Relaxed structures: Cs2ScCl5

In Cs2ScCl5, every Cl atom was replaced by Br or I. Each began in the structure of Cs2ScCl5, and the atoms and the lattice relaxed within its symmetry.

Cs2ScCl5 (P4/mmm), relaxed in PBEsol (VASP):
{"group": "P4/mmm", "cell": {"a": 7.395, "c": 4.988}, "sites": [["Cl", "1b", 0, 0, 0.5], ["Cl", "4j", 0.2346, 0.2346, 0], ["Cs", "2e", 0, 0.5, 0.5], ["Sc", "1a", 0, 0, 0]]}

Cs2ScCl5 (P4/mmm), relaxed in BLYP (Quantum ESPRESSO):
{"group": "P4/mmm", "cell": {"a": 7.932, "c": 5.153}, "sites": [["Cl", "1b", 0, 0, 0.5], ["Cl", "4j", 0.224, 0.224, 0], ["Cs", "2e", 0, 0.5, 0.5], ["Sc", "1a", 0, 0, 0]]}

Cs2ScCl5 (P4/mmm), relaxed in MS0 (VASP):
{"group": "P4/mmm", "cell": {"a": 7.598, "c": 5.055}, "sites": [["Cl", "1b", 0, 0, 0.5], ["Cl", "4j", 0.2308, 0.2308, 0], ["Cs", "2e", 0, 0.5, 0.5], ["Sc", "1a", 0, 0, 0]]}

Cs2ScCl5 (P4/mmm), relaxed in HSE12s (VASP):
{"group": "P4/mmm", "cell": {"a": 7.593, "c": 5.043}, "sites": [["Cl", "1b", 0, 0, 0.5], ["Cl", "4j", 0.2295, 0.2295, 0], ["Cs", "2e", 0, 0.5, 0.5], ["Sc", "1a", 0, 0, 0]]}

Cs2ScBr5 (P4/mmm), relaxed in PBEsol (VASP):
{"group": "P4/mmm", "cell": {"a": 7.685, "c": 5.274}, "sites": [["Br", "1b", 0, 0, 0.5], ["Br", "4j", 0.2405, 0.2405, 0], ["Cs", "2e", 0, 0.5, 0.5], ["Sc", "1a", 0, 0, 0]]}

Cs2ScBr5 (P4/mmm), relaxed in r2SCAN (VASP):
{"group": "P4/mmm", "cell": {"a": 7.826, "c": 5.342}, "sites": [["Br", "1b", 0, 0, 0.5], ["Br", "4j", 0.2382, 0.2382, 0], ["Cs", "2e", 0, 0.5, 0.5], ["Sc", "1a", 0, 0, 0]]}

Cs2ScBr5 (P4/mmm), relaxed in BLYP (Quantum ESPRESSO):
{"group": "P4/mmm", "cell": {"a": 8.295, "c": 5.476}, "sites": [["Br", "1b", 0, 0, 0.5], ["Br", "4j", 0.2289, 0.2289, 0], ["Cs", "2e", 0, 0.5, 0.5], ["Sc", "1a", 0, 0, 0]]}

Cs2ScBr5 (P4/mmm), relaxed in MS0 (VASP):
{"group": "P4/mmm", "cell": {"a": 7.896, "c": 5.364}, "sites": [["Br", "1b", 0, 0, 0.5], ["Br", "4j", 0.2369, 0.2369, 0], ["Cs", "2e", 0, 0.5, 0.5], ["Sc", "1a", 0, 0, 0]]}

Cs2ScBr5 (P4/mmm), relaxed in HSE12s (VASP):
{"group": "P4/mmm", "cell": {"a": 7.907, "c": 5.342}, "sites": [["Br", "1b", 0, 0, 0.5], ["Br", "4j", 0.2348, 0.2348, 0], ["Cs", "2e", 0, 0.5, 0.5], ["Sc", "1a", 0, 0, 0]]}

Cs2ScI5 (P4/mmm), unstable to distortion according to a learned potential, relaxed in PBEsol (VASP):
{"group": "P4/mmm", "cell": {"a": 8.196, "c": 5.676}, "sites": [["Cs", "2e", 0, 0.5, 0.5], ["I", "1b", 0, 0, 0.5], ["I", "4j", 0.2459, 0.2459, 0], ["Sc", "1a", 0, 0, 0]]}

Cs2ScI5 (P4/mmm), unstable to distortion according to a learned potential, relaxed in r2SCAN (VASP):
{"group": "P4/mmm", "cell": {"a": 8.398, "c": 5.769}, "sites": [["Cs", "2e", 0, 0.5, 0.5], ["I", "1b", 0, 0, 0.5], ["I", "4j", 0.2428, 0.2428, 0], ["Sc", "1a", 0, 0, 0]]}

Cs2ScI5 (P4/mmm), unstable to distortion according to a learned potential, relaxed in BLYP (Quantum ESPRESSO):
{"group": "P4/mmm", "cell": {"a": 8.887, "c": 5.935}, "sites": [["Cs", "2e", 0, 0.5, 0.5], ["I", "1b", 0, 0, 0.5], ["I", "4j", 0.2338, 0.2338, 0], ["Sc", "1a", 0, 0, 0]]}

Cs2ScI5 (P4/mmm), unstable to distortion according to a learned potential, relaxed in MS0 (VASP):
{"group": "P4/mmm", "cell": {"a": 8.469, "c": 5.8}, "sites": [["Cs", "2e", 0, 0.5, 0.5], ["I", "1b", 0, 0, 0.5], ["I", "4j", 0.2413, 0.2413, 0], ["Sc", "1a", 0, 0, 0]]}

Cs2ScI5 (P4/mmm), unstable to distortion according to a learned potential, relaxed in HSE12s (VASP):
{"group": "P4/mmm", "cell": {"a": 8.439, "c": 5.771}, "sites": [["Cs", "2e", 0, 0.5, 0.5], ["I", "1b", 0, 0, 0.5], ["I", "4j", 0.2402, 0.2402, 0], ["Sc", "1a", 0, 0, 0]]}

Cs2ScBr5 (P4/mmm), held on the lattice of Cs2ScCl5, relaxed in HSE06 (VASP):
{"group": "P4/mmm", "cell": {"a": 7.623, "c": 5.055}, "sites": [["Br", "1b", 0, 0, 0.5], ["Br", "4j", 0.244, 0.244, 0], ["Cs", "2e", 0, 0.5, 0.5], ["Sc", "1a", 0, 0, 0]]}

Cs2ScBr5 (P4/mmm), held on the lattice of Cs2ScCl5, relaxed in PBEsol (VASP):
{"group": "P4/mmm", "cell": {"a": 7.395, "c": 4.988}, "sites": [["Br", "1b", 0, 0, 0.5], ["Br", "4j", 0.2497, 0.2497, 0], ["Cs", "2e", 0, 0.5, 0.5], ["Sc", "1a", 0, 0, 0]]}

Cs2ScBr5 (P4/mmm), held on the lattice of Cs2ScCl5, relaxed in r2SCAN (VASP):
{"group": "P4/mmm", "cell": {"a": 7.498, "c": 5.047}, "sites": [["Br", "1b", 0, 0, 0.5], ["Br", "4j", 0.2482, 0.2482, 0], ["Cs", "2e", 0, 0.5, 0.5], ["Sc", "1a", 0, 0, 0]]}

Cs2ScBr5 (P4/mmm), held on the lattice of Cs2ScCl5, relaxed in BLYP (Quantum ESPRESSO):
{"group": "P4/mmm", "cell": {"a": 7.933, "c": 5.153}, "sites": [["Br", "1b", 0, 0, 0.5], ["Br", "4j", 0.2396, 0.2396, 0], ["Cs", "2e", 0, 0.5, 0.5], ["Sc", "1a", 0, 0, 0]]}

Cs2ScBr5 (P4/mmm), held on the lattice of Cs2ScCl5, relaxed in MS0 (VASP):
{"group": "P4/mmm", "cell": {"a": 7.599, "c": 5.055}, "sites": [["Br", "1b", 0, 0, 0.5], ["Br", "4j", 0.2459, 0.2459, 0], ["Cs", "2e", 0, 0.5, 0.5], ["Sc", "1a", 0, 0, 0]]}

Cs2ScBr5 (P4/mmm), held on the lattice of Cs2ScCl5, relaxed in HSE12s (VASP):
{"group": "P4/mmm", "cell": {"a": 7.594, "c": 5.043}, "sites": [["Br", "1b", 0, 0, 0.5], ["Br", "4j", 0.2444, 0.2444, 0], ["Cs", "2e", 0, 0.5, 0.5], ["Sc", "1a", 0, 0, 0]]}
